Relaxed structures from a DFT study of Pb on Ge's site at the I3 (T2) stacking fault on (0001) in Ge (P63/mmc)

They can include metastable forms, forms that only their symmetry keeps from distorting, and reference structures, such as a clean host or a free molecule. Many lattices were held, and may come from another functional. Learned potentials proposed many of the starting structures, and made any amorphous part.

A periodic cell with the fault and a point defect at one site (191 Ge and 1 Pb atoms), relaxed in r2SCAN:
192
Lattice="11.9986 -6.9274 0 0 13.8548 0 0 0 26.3789" pbc="T T T"
Ge 9.999 -3.465 0.016
Ge 8.002 -0.001 0.019
Ge 11.995 0.005 0.019
Ge 5.995 3.463 0.015
Ge 9.993 3.461 0.018
Ge 3.999 6.933 0.018
Ge 7.992 6.927 0.018
Ge 1.998 10.395 0.016
Ge 6.001 10.388 0.019
Ge 4.148 -0.084 2.432
Ge 2 3.637 2.432
Ge 11.85 6.844 2.432
Ge 10.006 -3.467 2.49
Ge 8.031 -0.006 2.492
Ge 11.99 0.033 2.492
Ge 9.975 3.443 2.491
Ge 5.991 3.461 2.489
Ge 7.967 6.921 2.491
Ge 4.008 6.961 2.491
Ge 1.999 10.401 2.49
Ge 6.022 10.37 2.492
Ge 8.005 -2.311 3.322
Ge 11.98 -2.264 3.323
Ge 6.046 1.149 3.322
Pb 1.999 1.156 3.334
Ge 9.998 1.156 3.329
Ge 7.99 4.616 3.321
Ge 11.967 4.582 3.322
Ge 4.016 4.665 3.322
Ge 1.998 8.092 3.322
Ge 5.998 8.084 3.328
Ge 9.95 8.075 3.322
Ge 4.028 11.51 3.322
Ge 10 -5.773 5.798
Ge 4.002 -2.305 5.797
Ge 8.001 -2.307 5.796
Ge 6 1.155 5.798
Ge 10 1.157 5.799
Ge 0.003 4.621 5.798
Ge 3.998 4.621 5.798
Ge 7.999 4.62 5.795
Ge 2 8.085 5.796
Ge 5.999 8.084 5.799
Ge -0.001 11.549 5.798
Ge 2.001 1.156 5.981
Ge 6.001 -3.461 6.63
Ge 10.001 -3.462 6.628
Ge 8.001 0.002 6.631
Ge 6.001 3.466 6.628
Ge 10 3.466 6.631
Ge 0.002 6.93 6.631
Ge 4.001 6.93 6.631
Ge 8 6.93 6.63
Ge 2.002 10.395 6.628
Ge 4.024 -0.01 6.674
Ge 2.002 3.492 6.674
Ge 11.978 6.917 6.674
Ge 6.004 -3.463 9.106
Ge 10.004 -3.463 9.105
Ge 4.019 -0.008 9.138
Ge 8.003 0 9.106
Ge 2.002 3.485 9.138
Ge 5.999 3.464 9.104
Ge 9.999 3.465 9.106
Ge 0.003 6.931 9.106
Ge 4.001 6.931 9.106
Ge 8 6.928 9.105
Ge 11.985 6.919 9.137
Ge 2.002 10.395 9.105
Ge 9.991 -5.769 9.945
Ge 8.003 -2.309 9.932
Ge 11.993 -2.301 9.946
Ge 2.002 1.156 9.929
Ge 6.011 1.159 9.945
Ge 10.001 1.156 9.932
Ge 4.008 4.626 9.945
Ge 7.998 4.618 9.931
Ge 2.001 8.086 9.932
Ge 6.001 8.083 9.932
Ge -0.001 11.537 9.945
Ge 4.004 11.537 9.945
Ge 9.997 -5.769 12.393
Ge 8.003 -2.309 12.385
Ge 11.997 -2.305 12.394
Ge 2.002 1.155 12.381
Ge 6.007 1.158 12.393
Ge 10.002 1.155 12.385
Ge 4.007 4.622 12.393
Ge 8.001 4.618 12.384
Ge 2.003 8.084 12.385
Ge 6.002 8.083 12.385
Ge 0.003 11.541 12.393
Ge 4.002 11.541 12.393
Ge 7.998 -4.616 13.216
Ge 2.002 -1.154 13.212
Ge 6.002 -1.155 13.211
Ge 9.998 -1.152 13.217
Ge 0.002 2.309 13.212
Ge 4.001 2.309 13.212
Ge 8.005 2.311 13.216
Ge 2.002 5.774 13.211
Ge 6.005 5.775 13.216
Ge 10 5.773 13.21
Ge 0.002 9.233 13.217
Ge 4.002 9.233 13.216
Ge 7.999 -4.619 15.69
Ge 2 -1.155 15.687
Ge 6 -1.156 15.686
Ge 9.998 -1.155 15.691
Ge 0.001 2.308 15.687
Ge 4 2.308 15.687
Ge 8.001 2.309 15.69
Ge 2 5.772 15.686
Ge 6.001 5.773 15.69
Ge 9.999 5.772 15.685
Ge 0.001 9.235 15.69
Ge 4 9.234 15.69
Ge 10.001 -5.774 16.513
Ge 4.001 -2.309 16.513
Ge 7.999 -2.309 16.513
Ge 2.001 1.154 16.514
Ge 6 1.153 16.513
Ge 10 1.154 16.515
Ge 0.002 4.618 16.513
Ge 4 4.618 16.513
Ge 8.001 4.618 16.512
Ge 2.001 8.08 16.513
Ge 6.001 8.082 16.514
Ge 0.001 11.546 16.513
Ge 7.997 -2.311 18.962
Ge 1.998 1.153 18.965
Ge 5.997 1.151 18.964
Ge 9.997 1.152 18.963
Ge -0.001 4.617 18.965
Ge 3.996 4.616 18.964
Ge 7.997 4.617 18.961
Ge 11.996 4.618 18.964
Ge 1.997 8.079 18.962
Ge 5.997 8.08 18.963
Ge 9.998 8.079 18.964
Ge 3.998 11.545 18.964
Ge 9.997 -3.465 19.784
Ge 0 -0.001 19.794
Ge 3.997 -0.001 19.794
Ge 7.999 -0.002 19.787
Ge 1.999 3.461 19.794
Ge 5.999 3.463 19.784
Ge 9.996 3.462 19.787
Ge -0.001 6.927 19.788
Ge 3.998 6.927 19.787
Ge 7.997 6.925 19.787
Ge 1.998 10.388 19.784
Ge 5.999 10.389 19.788
Ge 11.997 -6.928 22.269
Ge 6.001 -3.465 22.259
Ge 9.994 -3.462 22.255
Ge 3.997 0 22.269
Ge 8 -0.003 22.258
Ge 11.997 0.003 22.259
Ge 1.998 3.462 22.269
Ge 6.001 3.465 22.254
Ge 9.993 3.462 22.258
Ge 3.997 6.931 22.258
Ge 7.994 6.925 22.257
Ge 1.998 10.387 22.254
Ge 7.997 -2.31 23.095
Ge 11.99 -2.306 23.083
Ge 1.997 1.153 23.113
Ge 6.004 1.157 23.082
Ge 9.996 1.154 23.091
Ge 4.003 4.622 23.082
Ge 7.996 4.618 23.093
Ge 11.995 4.609 23.082
Ge 1.997 8.081 23.094
Ge 5.996 8.081 23.091
Ge 9.989 8.084 23.082
Ge 3.998 11.537 23.083
Ge 11.986 -2.299 25.549
Ge 6.011 1.158 25.548
Ge 4.007 4.629 25.548
Ge 11.992 4.604 25.548
Ge 9.982 8.085 25.548
Ge 4.001 11.533 25.548
Ge 7.998 -2.31 25.567
Ge 1.997 1.154 25.594
Ge 9.996 1.155 25.561
Ge 7.995 4.618 25.565
Ge 1.996 8.084 25.567
Ge 5.996 8.082 25.561
Ge 4.025 -0.014 26.362
Ge 1.998 3.495 26.362
Ge 11.97 6.912 26.362

A periodic cell with the fault and a point defect at one site (191 Ge and 1 Pb atoms), relaxed in r2SCAN:
192
Lattice="11.9986 -6.9274 0 0 13.8548 0 0 0 26.3789" pbc="T T T"
Ge 5.992 -3.46 0.019
Ge 9.969 -3.427 0.02
Pb 0 -0.001 0.032
Ge 4.048 0.007 0.019
Ge 7.999 0 0.027
Ge 9.982 3.419 0.019
Ge 2.03 3.501 0.02
Ge 6.008 3.47 0.019
Ge -0.001 6.919 0.02
Ge 4 6.928 0.027
Ge 7.952 6.935 0.02
Ge 2.019 10.347 0.02
Ge 5.999 -3.463 2.493
Ge 9.997 -3.464 2.495
Ge 4 0.003 2.494
Ge 7.999 0.001 2.497
Ge 2.001 3.463 2.495
Ge 6 3.466 2.493
Ge 10.001 3.465 2.495
Ge 0 6.928 2.493
Ge 3.999 6.928 2.497
Ge 7.999 6.93 2.495
Ge 1.999 10.391 2.495
Ge 0 0.001 2.678
Ge 3.999 -2.308 3.325
Ge 7.998 -2.309 3.327
Ge 11.997 -2.309 3.326
Ge 5.999 1.156 3.328
Ge 9.998 1.155 3.328
Ge 3.998 4.618 3.328
Ge 7.999 4.619 3.325
Ge 1.998 8.082 3.328
Ge 5.998 8.082 3.328
Ge 9.976 -5.76 3.369
Ge 2.022 1.168 3.37
Ge 0 11.52 3.37
Ge 9.981 -5.762 5.831
Ge 3.997 -2.307 5.799
Ge 7.996 -2.307 5.8
Ge 2.016 1.166 5.831
Ge 6 1.158 5.8
Ge 9.999 1.154 5.8
Ge -0.001 4.617 5.8
Ge 4.001 4.62 5.8
Ge 8.001 4.621 5.799
Ge 1.999 8.081 5.8
Ge 5.997 8.084 5.8
Ge 0 11.527 5.831
Ge 5.998 -3.461 6.63
Ge 9.996 -3.452 6.644
Ge 0.001 0.002 6.627
Ge 4.01 -0.001 6.644
Ge 7.999 0.002 6.63
Ge 2.002 3.475 6.644
Ge 6.002 3.467 6.63
Ge 9.992 3.459 6.644
Ge 0 6.927 6.63
Ge 4 6.929 6.63
Ge 7.99 6.927 6.644
Ge 2.008 10.386 6.644
Ge 5.999 -3.462 9.104
Ge 9.998 -3.457 9.114
Ge 0 0.002 9.101
Ge 4.003 -0.001 9.113
Ge 7.999 0.002 9.104
Ge 2 3.47 9.114
Ge 5.999 3.466 9.104
Ge 9.994 3.463 9.114
Ge 0 6.929 9.105
Ge 3.999 6.929 9.105
Ge 7.995 6.927 9.114
Ge 2.003 10.39 9.114
Ge 9.998 -5.772 9.93
Ge 4 -2.309 9.937
Ge 7.995 -2.307 9.933
Ge 1.999 1.156 9.93
Ge 6 1.157 9.933
Ge 9.998 1.153 9.934
Ge -0.001 4.622 9.938
Ge 4.001 4.621 9.934
Ge 7.996 4.618 9.938
Ge 1.998 8.08 9.934
Ge 5.996 8.085 9.933
Ge -0.001 11.547 9.93
Ge 10 -5.771 12.381
Ge 4.001 -2.308 12.386
Ge 7.998 -2.307 12.383
Ge 2 1.156 12.381
Ge 6 1.157 12.384
Ge 10 1.155 12.384
Ge 0.001 4.621 12.387
Ge 4.002 4.62 12.384
Ge 7.999 4.62 12.387
Ge 2 8.082 12.384
Ge 5.999 8.085 12.384
Ge 0 11.548 12.381
Ge 8 -4.617 13.209
Ge 1.999 -1.153 13.209
Ge 5.999 -1.152 13.209
Ge 9.997 -1.154 13.209
Ge 0 2.31 13.209
Ge 3.998 2.31 13.21
Ge 8 2.31 13.209
Ge 2.001 5.774 13.209
Ge 5.999 5.776 13.209
Ge 9.999 5.775 13.209
Ge 0 9.239 13.21
Ge 3.998 9.237 13.209
Ge 8 -4.619 15.685
Ge 1.999 -1.154 15.685
Ge 5.999 -1.153 15.682
Ge 9.997 -1.155 15.682
Ge 0 2.309 15.685
Ge 3.998 2.309 15.686
Ge 8 2.309 15.682
Ge 2.001 5.772 15.683
Ge 5.999 5.775 15.682
Ge 9.999 5.774 15.685
Ge 0 9.238 15.686
Ge 3.998 9.236 15.682
Ge 10.001 -5.773 16.515
Ge 4.001 -2.309 16.505
Ge 7.998 -2.308 16.507
Ge 1.999 1.155 16.516
Ge 6.001 1.157 16.508
Ge 10 1.153 16.508
Ge 0.001 4.62 16.505
Ge 4.002 4.62 16.508
Ge 7.999 4.619 16.505
Ge 2 8.081 16.508
Ge 5.999 8.084 16.508
Ge 0 11.548 16.515
Ge 9.999 -5.774 18.968
Ge 4.002 -2.312 18.953
Ge 7.995 -2.308 18.957
Ge 9.998 1.15 18.958
Ge 1.998 1.154 18.969
Ge 6.002 1.157 18.957
Ge -0.001 4.621 18.954
Ge 4.002 4.62 18.958
Ge 7.995 4.616 18.954
Ge 1.998 8.077 18.958
Ge 5.995 8.083 18.957
Ge -0.001 11.546 18.968
Ge 5.999 -3.464 19.788
Ge 9.998 -3.457 19.777
Ge 0 -0.001 19.808
Ge 4.007 -0.003 19.777
Ge 7.999 -0.001 19.786
Ge 2.001 3.471 19.778
Ge 5.999 3.464 19.789
Ge 9.992 3.459 19.777
Ge 0 6.927 19.79
Ge 3.999 6.928 19.786
Ge 7.992 6.924 19.777
Ge 2.006 10.386 19.777
Ge 9.995 -3.45 22.245
Ge 4.015 -0.003 22.245
Ge 2.004 3.478 22.246
Ge 9.989 3.454 22.246
Ge 7.986 6.924 22.245
Ge 2.011 10.38 22.246
Ge 5.999 -3.463 22.263
Ge 0.002 0 22.292
Ge 7.999 0 22.259
Ge 6.001 3.465 22.264
Ge 0 6.926 22.264
Ge 4 6.928 22.259
Ge 9.972 -5.758 23.059
Ge 3.997 -2.308 23.091
Ge 7.995 -2.306 23.095
Ge 9.996 1.149 23.095
Ge 2.027 1.17 23.06
Ge 6.004 1.156 23.095
Ge -0.001 4.615 23.092
Ge 4.002 4.622 23.095
Ge 8.001 4.619 23.092
Ge 2 8.076 23.095
Ge 5.994 8.082 23.095
Ge 0 11.513 23.059
Ge 9.85 -5.688 25.507
Ge 2.148 1.24 25.508
Ge 0 11.373 25.508
Ge 3.993 -2.305 25.565
Ge 7.976 -2.287 25.568
Ge 9.989 1.123 25.568
Ge 6.031 1.163 25.568
Ge 0 4.609 25.566
Ge 4.021 4.642 25.569
Ge 8.007 4.622 25.566
Ge 2.007 8.05 25.568
Ge 5.967 8.089 25.568
